Relaxed structures: P41212 TeO2(101) on R-3m YOF(0001)

2 cells of TeO2(101) on 7 of YOF(0001), with [010] along [41-50]; the film is strained by +4.9% and −3.4% in the plane and −1.7% along its normal. The learned potential PET-MAD placed the film on the substrate, for up to three pairs of terminations. DFT then relaxed up to 6 Å on each side of the interface, with the rest of the substrate held and the rest of the film rigid, and the same atoms of each slab alone.

The interface (42 F, 122 O, 40 Te and 42 Y atoms), relaxed in r2SCAN+rVV10:
246
Lattice="-1.893 9.8364 0 -7.5721 -6.5576 0 0 0 51.84" pbc="T T F"
F -7.569 -2.182 6.81
F -3.784 -2.182 6.81
F -5.677 1.097 6.81
F -1.891 1.097 6.81
F -7.569 4.375 6.81
F -3.784 4.375 6.81
F -1.891 7.654 6.81
Y -7.572 -4.372 7.872
Y -5.679 -1.093 7.872
Y -1.893 -1.093 7.872
Y -7.572 2.186 7.872
Y -3.786 2.185 7.872
Y -5.679 5.464 7.872
Y -1.893 5.464 7.872
O -5.678 -3.279 8.444
O -7.571 0 8.444
O -3.784 0 8.444
O -9.464 3.279 8.444
O -5.678 3.279 8.444
O -1.892 3.279 8.444
O -3.784 6.558 8.444
O -7.572 -4.371 10.129
O -5.678 -1.092 10.129
O -1.893 -1.092 10.129
O -7.572 2.186 10.129
O -3.785 2.186 10.129
O -5.678 5.465 10.129
O -1.893 5.465 10.129
Y -5.68 -3.278 10.691
Y -7.573 0 10.691
Y -3.787 0 10.691
Y -0.001 0.001 10.691
Y -5.68 3.279 10.691
Y -1.894 3.279 10.691
Y -3.787 6.558 10.691
F -7.572 -2.186 11.751
F -3.786 -2.186 11.751
F -5.679 1.093 11.751
F -1.893 1.093 11.751
F -7.572 4.372 11.751
F -3.786 4.372 11.751
F -1.893 7.65 11.751
F -5.679 -3.279 13.107
F -7.572 0 13.107
F -3.786 0 13.107
F 0 0 13.107
F -5.679 3.279 13.107
F -1.893 3.279 13.107
F -3.786 6.558 13.107
Y -7.572 -2.186 14.153
Y -3.786 -2.186 14.153
Y -5.679 1.093 14.153
Y -1.893 1.093 14.153
Y -7.572 4.372 14.153
Y -3.786 4.372 14.153
Y -1.893 7.65 14.153
O -7.572 -4.372 14.709
O -5.679 -1.093 14.709
O -1.893 -1.093 14.709
O -7.572 2.186 14.709
O -3.786 2.186 14.709
O -5.679 5.465 14.709
O -1.893 5.465 14.709
O -7.572 -2.186 16.426
O -3.786 -2.186 16.426
O -5.679 1.093 16.426
O -1.893 1.093 16.426
O -7.572 4.372 16.426
O -3.786 4.372 16.426
O -1.893 7.65 16.426
Y -7.572 -4.372 16.982
Y -5.679 -1.093 16.982
Y -1.893 -1.093 16.982
Y -7.572 2.186 16.982
Y -3.786 2.186 16.982
Y -5.679 5.465 16.982
Y -1.893 5.465 16.982
F -5.679 -3.279 18.028
F -7.572 0 18.028
F -3.786 0 18.028
F 0 0 18.028
F -5.679 3.279 18.028
F -1.893 3.279 18.028
F -3.786 6.558 18.028
F -7.572 -4.371 19.39
F -5.678 -1.098 19.398
F -1.894 -1.092 19.394
F -7.578 2.204 19.398
F -3.78 2.187 19.388
F -5.679 5.463 19.389
F -1.893 5.459 19.395
Y -7.562 -6.542 20.438
Y -7.573 -0.016 20.432
Y -3.777 -0.01 20.425
Y -5.691 3.301 20.436
Y -1.893 3.278 20.445
Y -3.791 6.544 20.434
Y -5.685 -3.263 20.473
O -7.575 -2.2 21.015
O -3.782 -2.206 21.009
O -5.677 1.106 20.968
O -1.889 1.097 21.005
O -7.576 4.413 21.022
O -3.792 4.358 21.008
O -1.895 7.652 20.991
O -3.781 -0.031 22.646
O -7.558 -0.034 22.663
O -9.437 3.296 22.678
O -5.717 3.304 22.692
O -1.892 3.301 22.704
O -3.793 6.527 22.679
O -5.684 -3.23 22.787
Y -5.667 1.11 23.182
Y -1.905 1.076 23.248
Y -1.888 7.656 23.219
Y -7.623 -2.172 23.305
Y -3.719 -2.186 23.274
Y -7.602 4.393 23.293
Y -3.796 4.359 23.271
F -1.838 -1.092 24.181
F -3.802 2.144 24.17
F -7.64 -4.371 24.338
F -7.569 2.051 24.266
F -1.916 5.539 24.313
F -5.587 -0.896 24.371
F -5.683 5.402 24.382
O -7.452 -1.711 26.304
O -8.117 3.82 26.312
O -3.238 -2.073 26.471
Te -5.54 -2.004 26.529
Te -6.225 3.225 26.517
O -4.178 2.833 26.724
O -1.423 0.117 26.821
O -2.577 4.914 27.067
Te -1.244 6.221 27.126
Te -7.761 -5.062 27.202
O -5.221 -0.397 27.455
O -5.867 4.672 27.656
O -6.704 1.909 27.892
Te -2.366 -1.347 27.952
O -5.833 -3.127 28.1
O -2.613 7.583 28.1
Te -3.359 3.487 28.296
O -1.696 2.638 28.422
O -8.073 -0.567 28.841
O -7.107 -5.528 28.924
O -4.008 1.509 29.039
O -4.968 6.676 29.128
Te -5.715 0.787 29.152
Te -6.552 5.728 29.305
Te -8.925 2.718 30.333
Te -7.966 -2.229 30.364
O -5.312 -2.486 30.508
O -1.324 -0.405 30.529
O -6.195 2.437 30.462
O -2.243 4.557 30.562
O -3.945 -0.257 31.131
O -4.862 4.699 31.135
Te -2.607 1.084 31.302
Te -3.536 6.064 31.317
O -7.331 -0.891 31.571
O -8.277 4.027 31.571
O -0.584 2.992 31.954
O -1.53 7.91 31.954
Te -4.764 -1.818 32.181
Te -5.711 3.1 32.181
O -3.054 -2.641 32.386
O -4 2.277 32.386
O -5.405 -3.767 32.965
O -1.88 0.677 33.003
O -6.352 1.151 32.965
O -2.826 5.596 33.003
Te -7.093 -4.603 33.161
Te -8.039 0.315 33.161
Te -1.848 -1.056 34.339
Te -2.795 3.862 34.339
O -7.663 -2.954 34.458
O -3.73 -0.838 34.488
O -8.609 1.965 34.458
O -4.676 4.08 34.488
O -6.34 -0.687 35.119
O -7.286 4.231 35.119
Te -5.009 0.676 35.299
Te -5.955 5.594 35.299
O -1.224 0.284 35.545
O -2.17 5.202 35.545
O -2.995 2.528 35.927
O -3.942 7.446 35.927
Te -7.176 -2.282 36.155
Te -8.122 2.636 36.155
O -5.465 -3.105 36.359
O -6.412 1.813 36.359
O -7.817 -4.231 36.938
O -8.763 0.687 36.938
O -4.291 0.213 36.977
O -5.238 5.131 36.977
Te -1.932 1.491 37.135
Te -2.879 6.409 37.135
Te -4.26 -1.521 38.312
Te -5.206 3.398 38.312
O -2.502 3.14 38.432
O -3.449 8.058 38.432
O -6.141 -1.302 38.462
O -7.088 3.616 38.462
O -0.233 0.488 39.093
O -1.179 5.406 39.093
Te -6.474 -4.706 39.272
Te -7.421 0.212 39.272
O -3.635 -0.18 39.518
O -4.582 4.738 39.518
O -4.46 -2.855 39.901
O -5.407 2.063 39.901
Te -2.015 3.811 40.128
Te -2.962 8.729 40.128
O -7.833 -3.499 40.317
O -8.779 1.419 40.317
O -2.63 1.883 40.855
O -3.577 6.801 40.855
O -6.702 -0.212 40.981
O -7.648 4.706 40.981
Te -4.296 1.067 41.129
Te -5.243 5.985 41.129
Te -6.639 -1.937 42.232
Te -7.586 2.981 42.232
O -8.491 -1.777 42.351
O -9.438 3.141 42.351
O -3.834 -2.238 42.492
O -4.78 2.68 42.492
O -2.5 -0.011 43.179
O -3.446 4.907 43.179
Te -1.26 1.404 43.302
Te -2.206 6.322 43.302
O -6.054 -0.554 43.5
O -7.001 4.364 43.5
O -6.831 -3.183 43.927
O -7.778 1.735 43.927
Te -3.347 -1.741 44.266
Te -4.293 3.178 44.266
O -2.577 2.439 44.503
O -3.524 7.357 44.503
O -7.759 -5.518 44.822
O -8.706 -0.6 44.822
Te -5.913 -4.463 44.973
O -4.246 -3.4 45.003
Te -6.86 0.456 44.973
O -5.192 1.518 45.003

The strained slab of P41212 TeO2(101) alone (80 O and 40 Te atoms), relaxed in r2SCAN+rVV10:
120
Lattice="-1.893 9.8364 0 -7.5721 -6.5576 0 0 0 32" pbc="T T F"
O -7.336 -1.435 6.747
O -8.282 3.483 6.746
Te -5.409 -1.795 6.778
Te -6.355 3.123 6.778
O -3.297 -2.098 6.91
O -4.244 2.821 6.909
O -1.57 0.059 7.25
O -2.516 4.977 7.25
Te -0.273 1.397 7.485
Te -1.219 6.315 7.485
O -5.036 -0.284 7.828
O -5.983 4.635 7.828
O -5.759 -3.065 8.214
O -6.705 1.854 8.213
Te -2.428 -1.381 8.425
Te -3.374 3.537 8.425
O -1.713 2.673 8.547
O -2.659 7.591 8.548
O -7.192 -5.428 9.242
O -8.138 -0.51 9.242
O -4.003 1.636 9.389
O -4.95 6.554 9.39
Te -5.663 0.815 9.501
Te -6.61 5.733 9.501
Te -7.998 -2.196 10.617
Te -8.945 2.722 10.617
O -5.292 -2.471 10.742
O -6.239 2.447 10.742
O -1.338 -0.4 10.832
O -2.285 4.518 10.832
O -3.952 -0.225 11.402
O -4.898 4.693 11.402
Te -2.61 1.124 11.578
Te -3.556 6.042 11.578
O -7.343 -0.882 11.839
O -8.29 4.036 11.839
O -0.596 3.001 12.221
O -1.543 7.919 12.221
Te -4.777 -1.809 12.449
Te -5.723 3.109 12.449
O -3.067 -2.632 12.653
O -4.013 2.286 12.653
O -5.418 -3.758 13.232
O -6.364 1.16 13.232
O -1.892 0.687 13.271
O -2.839 5.605 13.271
Te -7.105 -4.593 13.429
Te -8.052 0.325 13.429
Te -1.861 -1.047 14.607
Te -2.807 3.871 14.607
O -7.675 -2.944 14.726
O -8.622 1.974 14.726
O -3.742 -0.829 14.756
O -4.689 4.09 14.756
O -6.353 -0.678 15.387
O -7.299 4.24 15.387
Te -5.021 0.685 15.566
Te -5.968 5.603 15.566
O -1.236 0.294 15.812
O -2.183 5.212 15.812
O -3.008 2.537 16.195
O -3.954 7.455 16.195
Te -7.188 -2.273 16.422
Te -8.135 2.645 16.422
O -5.478 -3.096 16.627
O -6.425 1.822 16.627
O -7.829 -4.222 17.206
O -4.304 0.222 17.244
O -8.776 0.696 17.206
O -5.25 5.141 17.244
Te -1.945 1.5 17.402
Te -2.892 6.418 17.402
Te -4.272 -1.511 18.58
Te -5.219 3.407 18.58
O -6.154 -1.293 18.729
O -2.515 3.149 18.7
O -7.1 3.625 18.729
O -3.461 8.067 18.7
O -0.246 0.497 19.36
O -1.192 5.415 19.36
Te -6.487 -4.697 19.54
Te -7.433 0.221 19.54
O -3.648 -0.171 19.786
O -4.594 4.748 19.786
O -4.473 -2.845 20.168
O -5.419 2.073 20.168
Te -2.028 3.82 20.396
Te -2.974 8.739 20.396
O -7.845 -3.49 20.584
O -8.792 1.428 20.584
O -2.643 1.893 21.123
O -3.59 6.811 21.123
O -6.714 -0.203 21.249
O -7.661 4.715 21.249
Te -4.309 1.077 21.397
Te -5.255 5.995 21.397
Te -6.652 -1.928 22.5
Te -7.599 2.991 22.5
O -0.932 4.79 22.619
O -1.878 9.708 22.619
O -3.846 -2.229 22.759
O -4.793 2.689 22.759
O -2.512 -0.002 23.447
O -3.459 4.916 23.447
Te -1.272 1.413 23.57
Te -2.219 6.331 23.57
O -6.067 -0.545 23.768
O -7.013 4.373 23.768
O -6.844 -3.174 24.195
O -7.791 1.744 24.195
Te -3.36 -1.731 24.534
Te -4.306 3.187 24.534
O -2.59 2.448 24.77
O -3.536 7.366 24.77
O -7.772 -5.509 25.09
O -8.718 -0.591 25.09
Te -5.926 -4.453 25.241
Te -6.872 0.465 25.241
O -4.258 -3.391 25.271
O -5.205 1.528 25.271
